Relaxed point defects in CdMg3S4 (P-4m2)

Each is one defect in a periodic cell, named by the atoms that it adds and removes. Nearby atoms may have rearranged, and its site needn't be the most stable one. Unless it was free, the lattice is the bulk crystal's, which may come from another functional.

One Cd vacancy (Cd7Mg24S32), relaxed in r2SCAN+rVV10:
63
Lattice="-8.0673 -8.0673 0 8.0673 -8.0673 0 0 24.202 11.3648" pbc="T T T"
Cd -4.034 -4.034 0.13
Cd 4.034 -4.034 0.13
S 0 -10.129 1.514
S -4.063 -6.114 1.533
S 4.063 -6.114 1.533
S 0 -6.006 1.514
S -4.004 -1.954 1.533
S 4.004 -1.954 1.533
S 0 -1.066 1.633
S 0 1.066 1.633
Mg -2.045 -6.036 2.89
Mg 2.045 -6.036 2.89
Mg -6.022 -2.031 2.89
Mg 6.022 -2.031 2.89
Mg -2.009 -1.833 2.941
Mg 2.009 -1.833 2.941
Mg -2.009 1.833 2.941
Mg 2.009 1.833 2.941
S -1.987 -3.959 4.197
S 1.987 -3.959 4.197
S -1.987 3.959 4.197
S 1.987 3.959 4.197
S -6.081 0 4.263
S 6.081 0 4.263
S -2.081 0 4.515
S 2.081 0 4.515
Mg -4.034 4.034 5.6
Mg 4.034 4.034 5.6
Mg 0 -4.009 5.653
Mg 0 4.009 5.653
Mg 0 8.067 5.697
Mg 0 0 5.802
Mg -3.923 8.067 5.767
Mg 3.923 8.067 5.767
S 0 6.018 7.032
S 0 10.117 7.032
S 0 2.054 7.137
S -3.975 6.002 7.059
S 3.975 6.002 7.059
S -3.975 10.132 7.059
S 3.975 10.132 7.059
S 0 14.081 7.137
Mg -5.987 10.08 8.44
Mg 5.987 10.08 8.44
Mg -2.081 14.122 8.44
Mg 2.081 14.122 8.44
Mg -1.976 6.131 8.495
Mg 1.976 6.131 8.495
Mg -1.976 10.003 8.495
Mg 1.976 10.003 8.495
S -5.968 12.115 9.835
S -2.1 12.087 9.835
S 2.1 12.087 9.835
S 5.968 12.115 9.835
S -2.03 16.135 9.839
S 2.03 16.135 9.839
S -1.856 8.067 9.863
S 1.856 8.067 9.863
Cd 0 12.395 11.047
Cd 0 19.874 11.047
Cd -4.184 16.135 11.23
Cd 4.184 16.135 11.23
Cd 0 16.135 11.349
